Relaxed structures: Fm-3m Co2MnAl(100) on C2/m CuAl(001)

3 cells of Co2MnAl(100) on 2 of CuAl(001), with [011] along [010]; the film is strained by +1.8% and −0.4% in the plane and −0.8% along its normal. The learned potential PET-MAD placed the film on the substrate, for up to three pairs of terminations. DFT then relaxed up to 6 Å on each side of the interface, with the rest of the substrate held and the rest of the film rigid, and the same atoms of each slab alone.

The interface (45 Al, 30 Co, 30 Cu and 15 Mn atoms), relaxed in r2SCAN+rVV10:
120
Lattice="4.0622 0 0 0 11.932 0 0 0 43.2" pbc="T T F"
Cu 4.061 2.421 6.89
Cu 2.027 4.031 6.937
Cu 2.03 8.387 6.89
Cu 4.058 9.997 6.937
Al 4.059 0.181 8.016
Al 2.028 6.147 8.016
Al 2.029 2.011 8.088
Al 4.06 7.977 8.088
Al 4.056 4.26 8.426
Al 2.025 10.226 8.426
Cu 2.03 0.346 9.756
Cu 4.06 1.959 9.753
Cu 4.061 6.312 9.756
Cu 2.029 7.925 9.753
Al 2.03 2.704 11.029
Cu 4.059 4.131 11.018
Al 2.031 5.558 10.976
Al 4.061 8.67 11.029
Cu 2.028 10.097 11.018
Al 4.062 11.524 10.976
Cu 2.031 0.349 12.283
Cu 0 6.315 12.283
Cu 0 1.987 12.351
Cu 2.031 7.953 12.351
Al 0 4.069 13.595
Al 2.031 10.035 13.595
Al 0 0.113 13.81
Al 2.031 6.079 13.81
Al 2.031 2.123 14.026
Al 0 8.088 14.026
Cu 2.031 4.204 15.27
Cu 0 5.842 15.338
Cu 0 10.17 15.27
Cu 2.031 11.808 15.338
Al 0 0.62 16.641
Cu 2.031 2.064 16.616
Al 0 3.508 16.59
Al 2.031 6.586 16.641
Cu 0 8.03 16.616
Al 2.031 9.474 16.59
Cu 2.031 4.233 17.906
Cu 0 5.873 17.942
Cu 0 10.197 17.907
Cu 2.031 11.838 17.934
Al 2.032 1.968 19.218
Al 0.001 7.933 19.228
Al 0.001 4.024 19.443
Al 2.032 9.99 19.436
Al 0.001 0.048 19.623
Al 2.032 6.013 19.628
Cu 0.001 2.093 20.863
Cu 2.032 3.811 20.883
Cu 2.032 8.065 20.87
Cu 0.001 9.784 20.871
Cu 2.033 5.934 22.213
Cu 0.002 11.898 22.223
Al 2.033 1.75 22.333
Al 0.002 4.103 22.374
Al 0.002 7.764 22.358
Al 2.033 10.113 22.351
Co 0.002 1.955 23.657
Co 2.033 3.95 23.677
Co 2.033 7.924 23.656
Co 0.002 9.918 23.675
Co 0.002 5.935 23.809
Co 2.033 11.9 23.833
Al 2.033 1.983 25.14
Mn 0.002 3.926 25.125
Al 2.033 5.939 25.125
Mn 0.002 7.944 25.125
Al 2.033 9.885 25.146
Mn 0.002 11.903 25.131
Co 0.002 1.956 26.527
Co 2.033 3.949 26.523
Co 0.002 5.933 26.528
Co 2.033 7.921 26.526
Co 0.002 9.915 26.531
Co 2.033 11.903 26.528
Mn 2.033 1.958 27.936
Al 0.002 3.947 27.934
Mn 2.033 5.935 27.932
Al 0.002 7.922 27.934
Mn 2.033 9.913 27.936
Al 0.002 11.901 27.934
Co 0.002 1.958 29.337
Co 2.033 3.947 29.337
Co 0.002 5.935 29.337
Co 2.033 7.924 29.337
Co 0.002 9.913 29.337
Co 2.033 11.901 29.337
Al 2.033 1.958 30.738
Mn 0.002 3.947 30.738
Al 2.033 5.935 30.738
Mn 0.002 7.924 30.738
Al 2.033 9.913 30.738
Mn 0.002 11.901 30.738
Co 0.002 1.958 32.139
Co 2.033 3.947 32.139
Co 0.002 5.935 32.139
Co 2.033 7.924 32.139
Co 0.002 9.913 32.139
Co 2.033 11.901 32.139
Mn 2.033 1.958 33.539
Al 0.002 3.947 33.539
Mn 2.033 5.935 33.539
Al 0.002 7.924 33.539
Mn 2.033 9.913 33.539
Al 0.002 11.901 33.539
Co 0.002 1.958 34.94
Co 2.033 3.947 34.94
Co 0.002 5.935 34.94
Co 2.033 7.924 34.94
Co 0.002 9.913 34.94
Co 2.033 11.901 34.94
Al 2.033 1.958 36.34
Mn 0.002 3.947 36.34
Al 2.033 5.935 36.34
Mn 0.002 7.924 36.34
Al 2.033 9.913 36.34
Mn 0.002 11.901 36.34

The strained slab of Fm-3m Co2MnAl(100) alone (15 Al, 30 Co and 15 Mn atoms), relaxed in r2SCAN+rVV10:
60
Lattice="4.0622 0 0 0 11.932 0 0 0 25.92" pbc="T T F"
Co 0.005 1.956 6.49
Co 2.036 3.945 6.491
Co 0.005 5.934 6.49
Co 2.036 7.922 6.491
Co 0.005 9.911 6.49
Co 2.036 11.899 6.491
Al 2.036 1.956 8.036
Mn 0.004 3.945 8.048
Al 2.036 5.933 8.036
Mn 0.004 7.922 8.048
Al 2.036 9.91 8.036
Mn 0.004 11.899 8.048
Co 0.005 1.956 9.448
Co 2.036 3.945 9.444
Co 0.005 5.933 9.448
Co 2.036 7.922 9.444
Co 0.005 9.911 9.448
Co 2.036 11.899 9.444
Mn 2.036 1.956 10.845
Mn 2.036 5.933 10.845
Mn 2.036 9.911 10.845
Al 0.005 3.945 10.858
Al 0.005 7.922 10.858
Al 0.005 11.899 10.858
Co 0.005 1.956 12.26
Co 2.036 3.945 12.26
Co 0.005 5.933 12.26
Co 2.036 7.922 12.26
Co 0.005 9.911 12.26
Co 2.036 11.899 12.26
Al 2.036 1.956 13.66
Mn 0.005 3.945 13.66
Al 2.036 5.933 13.66
Mn 0.005 7.922 13.66
Al 2.036 9.911 13.66
Mn 0.005 11.899 13.66
Co 0.005 1.956 15.061
Co 2.036 3.945 15.061
Co 0.005 5.933 15.061
Co 2.036 7.922 15.061
Co 0.005 9.911 15.061
Co 2.036 11.899 15.061
Mn 2.036 1.956 16.462
Al 0.005 3.945 16.462
Mn 2.036 5.933 16.462
Al 0.005 7.922 16.462
Mn 2.036 9.911 16.462
Al 0.005 11.899 16.462
Co 0.005 1.956 17.862
Co 2.036 3.945 17.862
Co 0.005 5.933 17.862
Co 2.036 7.922 17.862
Co 0.005 9.911 17.862
Co 2.036 11.899 17.862
Al 2.036 1.956 19.263
Mn 0.005 3.945 19.263
Al 2.036 5.933 19.263
Mn 0.005 7.922 19.263
Al 2.036 9.911 19.263
Mn 0.005 11.899 19.263

The interface (45 Al, 30 Co, 30 Cu and 15 Mn atoms), relaxed in r2SCAN+rVV10:
120
Lattice="4.0622 0 0 0 11.932 0 0 0 43.2" pbc="T T F"
Cu 4.055 0.29 7.019
Al 2.024 1.685 7.013
Cu 2.024 6.256 7.019
Al 4.056 7.652 7.013
Al 4.056 4.882 7.159
Al 2.025 10.848 7.159
Cu 4.058 2.494 8.164
Cu 2.026 4.038 8.21
Cu 2.026 8.46 8.164
Cu 4.057 10.004 8.21
Al 0 0.186 9.506
Al 2.031 6.152 9.506
Al 2.03 2.207 9.751
Al 4.061 8.173 9.751
Al 4.058 4.18 9.997
Al 2.027 10.146 9.997
Cu 2.03 0.324 11.212
Cu 4.061 1.933 11.245
Cu 4.061 6.29 11.212
Cu 2.03 7.899 11.245
Cu 0 4.128 12.527
Al 2.031 5.571 12.501
Cu 2.031 10.094 12.527
Al 0 11.537 12.501
Al 2.031 2.684 12.552
Al 0 8.65 12.552
Cu 2.031 0.349 13.804
Cu 0 6.315 13.804
Cu 0 1.987 13.872
Cu 2.031 7.953 13.872
Al 0 4.069 15.116
Al 2.031 10.035 15.116
Al 0 0.113 15.332
Al 2.031 6.079 15.332
Al 2.031 2.123 15.547
Al 0 8.088 15.547
Cu 2.031 4.204 16.791
Cu 0 10.17 16.791
Cu 0 5.842 16.859
Cu 2.031 11.808 16.859
Cu 2.031 2.053 18.134
Al 0 3.5 18.127
Cu 0 8.03 18.129
Al 2.031 9.482 18.128
Al 0 0.612 18.2
Al 2.031 6.59 18.169
Cu 2.031 4.211 19.439
Cu 0 5.861 19.422
Cu 0 10.186 19.446
Cu 2.031 11.826 19.461
Al 2.031 1.961 20.757
Al 0.001 7.915 20.755
Al 0 4.085 21.022
Al 2.032 10.002 21.006
Al 2.031 6.028 21.096
Al 0 0.037 21.201
Cu 0.001 2.124 22.385
Cu 2.032 3.796 22.389
Cu 2.032 8.053 22.387
Cu 0.001 9.727 22.394
Co 2.032 1.558 23.641
Co 0.001 4.266 23.712
Co 2.032 5.909 23.661
Co 0.001 7.599 23.701
Co 2.032 10.302 23.658
Co 0.001 11.884 23.724
Al 0.001 2.013 25.168
Mn 2.032 3.911 25.194
Mn 2.032 7.933 25.183
Al 0.001 9.836 25.174
Al 0.001 5.933 25.377
Mn 2.032 11.9 25.377
Co 2.032 1.959 26.637
Co 0.001 3.922 26.633
Co 0.001 7.931 26.635
Co 2.032 9.896 26.63
Co 0.001 11.894 26.635
Co 2.032 5.929 26.662
Mn 0.001 1.949 28.044
Mn 0.001 9.906 28.044
Al 2.032 3.936 28.056
Mn 0.001 5.926 28.065
Al 2.032 7.92 28.055
Al 2.032 11.893 28.076
Co 2.032 1.95 29.458
Co 0.001 3.939 29.458
Co 2.032 5.928 29.458
Co 0.001 7.916 29.458
Co 2.032 9.905 29.458
Co 0.001 11.893 29.458
Al 0.001 1.95 30.859
Mn 2.032 3.939 30.859
Al 0.001 5.928 30.859
Mn 2.032 7.916 30.859
Al 0.001 9.905 30.859
Mn 2.032 11.893 30.859
Co 2.032 1.95 32.26
Co 0.001 3.939 32.26
Co 2.032 5.928 32.26
Co 0.001 7.916 32.26
Co 2.032 9.905 32.26
Co 0.001 11.893 32.26
Mn 0.001 1.95 33.66
Al 2.032 3.939 33.66
Mn 0.001 5.928 33.66
Al 2.032 7.916 33.66
Mn 0.001 9.905 33.66
Al 2.032 11.893 33.66
Co 2.032 1.95 35.061
Co 0.001 3.939 35.061
Co 2.032 5.928 35.061
Co 0.001 7.916 35.061
Co 2.032 9.905 35.061
Co 0.001 11.893 35.061
Al 0.001 1.95 36.461
Mn 2.032 3.939 36.461
Al 0.001 5.928 36.461
Mn 2.032 7.916 36.461
Al 0.001 9.905 36.461
Mn 2.032 11.893 36.461

The interface (45 Al, 30 Co, 30 Cu and 15 Mn atoms), relaxed in r2SCAN+rVV10:
120
Lattice="4.0622 0 0 0 11.932 0 0 0 43.2" pbc="T T F"
Cu 4.061 2.421 6.759
Cu 2.027 4.031 6.806
Cu 2.03 8.387 6.759
Cu 4.058 9.997 6.806
Al 4.059 0.181 7.885
Al 2.028 6.147 7.885
Al 2.029 2.011 7.957
Al 4.06 7.977 7.957
Al 4.056 4.26 8.295
Al 2.025 10.226 8.295
Cu 2.03 0.346 9.625
Cu 4.06 1.959 9.622
Cu 4.061 6.312 9.625
Cu 2.029 7.925 9.622
Al 2.031 5.558 10.845
Al 4.062 11.524 10.845
Al 2.03 2.704 10.898
Cu 4.059 4.131 10.887
Al 4.061 8.67 10.898
Cu 2.028 10.097 10.887
Cu 2.031 0.349 12.152
Cu 0 1.987 12.22
Cu 0 6.315 12.152
Cu 2.031 7.953 12.22
Al 0 4.069 13.464
Al 2.031 10.035 13.464
Al 0 0.113 13.679
Al 2.031 6.079 13.679
Al 2.031 2.123 13.895
Al 0 8.088 13.895
Cu 2.031 4.204 15.139
Cu 0 10.17 15.139
Cu 0 5.842 15.206
Cu 2.031 11.808 15.206
Al 0 0.62 16.51
Cu 2.031 2.064 16.484
Al 0 3.508 16.459
Al 2.031 6.586 16.51
Cu 0 8.03 16.484
Al 2.031 9.474 16.459
Cu 2.031 4.253 17.778
Cu 0 5.886 17.833
Cu 0 10.209 17.781
Cu 2.031 11.853 17.824
Al 2.031 2.001 19.062
Al 0 7.951 19.075
Al 0 4.01 19.283
Al 2.031 9.96 19.264
Al 0 0.049 19.517
Al 2.031 6.011 19.545
Cu 0.001 2.108 20.736
Cu 2.031 3.803 20.819
Cu 2.032 8.088 20.782
Cu 0 9.791 20.76
Al 2.031 1.604 22.043
Al 0 4.238 22.111
Al 0 7.652 22.077
Al 2.031 10.294 22.066
Cu 2.031 5.951 22.207
Cu 0.001 11.921 22.206
Mn 2.031 3.921 23.814
Mn 2.031 7.992 23.796
Al 0 1.931 23.926
Al 0 9.979 23.925
Al 0.001 5.957 24.022
Mn 2.032 11.922 23.978
Co 0.001 3.939 25.228
Co 2.032 5.957 25.245
Co 0.001 7.973 25.222
Co 2.032 1.983 25.267
Co 2.032 9.928 25.267
Co 0.001 11.921 25.314
Mn 0.001 1.986 26.718
Al 2.032 3.977 26.695
Mn 0.001 5.957 26.703
Al 2.032 7.936 26.694
Mn 0.001 9.923 26.717
Al 2.032 11.92 26.739
Co 2.032 1.987 28.1
Co 0.001 3.971 28.103
Co 2.032 5.955 28.099
Co 0.001 7.94 28.102
Co 2.032 9.924 28.101
Co 0.001 11.921 28.114
Al 0.001 1.978 29.517
Mn 2.032 3.966 29.517
Al 0.001 5.955 29.517
Mn 2.032 7.944 29.517
Al 0.001 9.932 29.517
Mn 2.032 11.921 29.517
Co 2.032 1.978 30.918
Co 0.001 3.966 30.918
Co 2.032 5.955 30.918
Co 0.001 7.944 30.918
Co 2.032 9.932 30.918
Co 0.001 11.921 30.918
Mn 0.001 1.978 32.318
Al 2.032 3.966 32.318
Mn 0.001 5.955 32.318
Al 2.032 7.944 32.318
Mn 0.001 9.932 32.318
Al 2.032 11.921 32.318
Co 2.032 1.978 33.719
Co 0.001 3.966 33.719
Co 2.032 5.955 33.719
Co 0.001 7.944 33.719
Co 2.032 9.932 33.719
Co 0.001 11.921 33.719
Al 0.001 1.978 35.119
Mn 2.032 3.966 35.119
Al 0.001 5.955 35.119
Mn 2.032 7.944 35.119
Al 0.001 9.932 35.119
Mn 2.032 11.921 35.119
Co 2.032 1.978 36.52
Co 0.001 3.966 36.52
Co 2.032 5.955 36.52
Co 0.001 7.944 36.52
Co 2.032 9.932 36.52
Co 0.001 11.921 36.52

The strained slab of Fm-3m Co2MnAl(100) alone (15 Al, 30 Co and 15 Mn atoms), relaxed in r2SCAN+rVV10:
60
Lattice="4.0622 0 0 0 11.932 0 0 0 25.92" pbc="T T F"
Mn 2.036 3.954 6.613
Mn 2.036 7.931 6.613
Mn 2.036 11.908 6.613
Al 0.005 1.965 6.728
Al 0.005 5.942 6.729
Al 0.005 9.92 6.729
Co 2.036 1.965 8.008
Co 0.005 3.954 8.01
Co 2.036 5.942 8.008
Co 0.005 7.931 8.01
Co 2.036 9.92 8.008
Co 0.005 11.908 8.01
Al 2.036 3.954 9.448
Al 2.036 7.931 9.448
Al 2.036 11.908 9.448
Mn 0.005 1.965 9.465
Mn 0.005 5.942 9.465
Mn 0.005 9.92 9.465
Co 2.036 1.965 10.843
Co 0.005 3.954 10.848
Co 2.036 5.942 10.843
Co 0.005 7.931 10.848
Co 2.036 9.92 10.843
Co 0.005 11.908 10.848
Al 0.005 1.965 12.26
Mn 2.036 3.954 12.26
Al 0.005 5.942 12.26
Mn 2.036 7.931 12.26
Al 0.005 9.92 12.26
Mn 2.036 11.908 12.26
Co 2.036 1.965 13.66
Co 0.005 3.954 13.66
Co 2.036 5.942 13.66
Co 0.005 7.931 13.66
Co 2.036 9.92 13.66
Co 0.005 11.908 13.66
Mn 0.005 1.965 15.061
Al 2.036 3.954 15.061
Mn 0.005 5.942 15.061
Al 2.036 7.931 15.061
Mn 0.005 9.92 15.061
Al 2.036 11.908 15.061
Co 2.036 1.965 16.462
Co 0.005 3.954 16.462
Co 2.036 5.942 16.462
Co 0.005 7.931 16.462
Co 2.036 9.92 16.462
Co 0.005 11.908 16.462
Al 0.005 1.965 17.862
Mn 2.036 3.954 17.862
Al 0.005 5.942 17.862
Mn 2.036 7.931 17.862
Al 0.005 9.92 17.862
Mn 2.036 11.908 17.862
Co 2.036 1.965 19.263
Co 0.005 3.954 19.263
Co 2.036 5.942 19.263
Co 0.005 7.931 19.263
Co 2.036 9.92 19.263
Co 0.005 11.908 19.263
